Relaxed crystal structures

OsSbO4 (C2/c), relaxed in r2SCAN:
{"group": "C2/c", "cell": {"a": 11.922, "b": 4.757, "c": 5.442, "beta": 100.18}, "sites": [["Os", "4c", 0.25, 0.25, 0], ["Sb", "4e", 0, 0.2128, 0.25], ["O", "8f", 0.0939, 0.0875, 0.9576], ["O", "8f", 0.1994, 0.4581, 0.2613]]}

Ge3Sb4O12 (I-43d), relaxed in r2SCAN:
{"group": "I-43d", "cell": {"a": 10.551}, "sites": [["Sb", "16c", 0.0979, 0.0979, 0.0979], ["Ge", "12a", 0.375, 0, 0.25], ["O", "48e", 0.0717, 0.1311, 0.2839]]}

Er3Sb5O12 (I-43m), relaxed in r2SCAN:
{"group": "I-43m", "cell": {"a": 10.704}, "sites": [["Er", "12d", 0.25, 0.5, 0], ["Sb", "12e", 0.2828, 0, 0], ["Sb", "8c", 0.2589, 0.2589, 0.2589], ["O", "24g", 0.1397, 0.1397, 0.3411], ["O", "24g", 0.3993, 0.3993, 0.1018]]}

Sm3Sb5O12 (I-43m), relaxed in r2SCAN:
{"group": "I-43m", "cell": {"a": 10.943}, "sites": [["Sm", "12d", 0.25, 0.5, 0], ["Sb", "12e", 0.2812, 0, 0], ["Sb", "8c", 0.2553, 0.2553, 0.2553], ["O", "24g", 0.1388, 0.1388, 0.3365], ["O", "24g", 0.4013, 0.4013, 0.1068]]}

Y3Sb5O12 (I213), relaxed in r2SCAN:
{"group": "I2_13", "cell": {"a": 10.768}, "sites": [["Y", "12b", 0.9737, 0, 0.25], ["Sb", "12b", 0.4676, 0, 0.25], ["Sb", "8a", 0.2446, 0.2446, 0.2446], ["O", "24c", 0.4118, 0.138, 0.4138], ["O", "24c", 0.6011, 0.825, 0.65]]}

Y3Sb5O12 (P4mm), relaxed in r2SCAN:
{"group": "P4mm", "cell": {"a": 5.347, "c": 10.54}, "sites": [["Y", "1a", 0, 0, 0], ["Y", "2c", 0.5, 0, 0.2427], ["Sb", "1a", 0, 0, 0.4836], ["Sb", "1b", 0.5, 0.5, 0.0321], ["Sb", "1b", 0.5, 0.5, 0.484], ["Sb", "2c", 0.5, 0, 0.7636], ["O", "4d", 0.2409, 0.2409, 0.845], ["O", "4d", 0.2503, 0.2503, 0.3963], ["O", "4d", 0.2517, 0.2517, 0.1272]]}
